Relaxed structures: Fd-3m Si(111) on P63/mmc GaSe(0001)

1 cell of Si(111) on 1 of GaSe(0001), with [01-1] along [11-20]; the film is strained by −2.2% and −2.2% in the plane and +1.2% along its normal. The learned potential PET-MAD placed the film on the substrate, for up to three pairs of terminations. DFT then relaxed up to 6 Å on each side of the interface, with the rest of the substrate held and the rest of the film rigid, and the same atoms of each slab alone.

The interface (Ga6HSe6Si16), relaxed in r2SCAN+rVV10:
29
Lattice="3.7575 0 0 -1.8787 3.2541 0 0 0 61.44" pbc="T T F"
Se -0.001 2.173 6.752
Ga 1.877 1.087 7.915
Ga 1.88 1.085 10.356
Se 0 2.169 11.517
Se 1.879 1.085 14.777
Ga 0 2.169 15.936
Ga 0 2.169 18.37
Se 1.879 1.085 19.529
Se 0 2.169 22.789
Ga 1.879 1.084 23.954
Ga 1.908 1.073 26.402
Se 0.033 2.156 27.589
Si 1.795 3.24 30.167
Si 1.792 1.072 30.921
Si 1.78 1.075 33.281
Si -0.099 2.16 34.099
Si -0.094 2.158 36.453
Si 1.785 3.243 37.274
Si 1.785 3.243 39.625
Si 1.785 1.074 40.446
Si 1.785 1.074 42.797
Si -0.094 2.158 43.618
Si -0.094 2.158 45.968
Si 1.785 3.243 46.79
Si 1.788 3.248 49.135
Si 1.788 1.079 49.95
Si 1.786 1.088 52.295
Si -0.093 2.172 53.091
H -0.093 2.175 54.587

The strained slab of Fd-3m Si(111) alone (HSi16), relaxed in r2SCAN+rVV10:
17
Lattice="3.7575 0 0 -1.8787 3.2541 0 0 0 38.4" pbc="T T F"
Si 1.812 3.217 7.06
Si 1.81 1.049 7.721
Si 1.802 1.053 10.09
Si -0.078 2.139 10.898
Si -0.077 2.137 13.256
Si 1.802 3.222 14.077
Si 1.802 3.222 16.428
Si 1.802 1.053 17.249
Si 1.802 1.053 19.6
Si -0.077 2.137 20.421
Si -0.077 2.137 22.771
Si 1.802 3.222 23.593
Si 1.805 3.227 25.938
Si 1.805 1.058 26.753
Si 1.804 1.067 29.098
Si -0.075 2.151 29.894
H -0.076 2.154 31.39
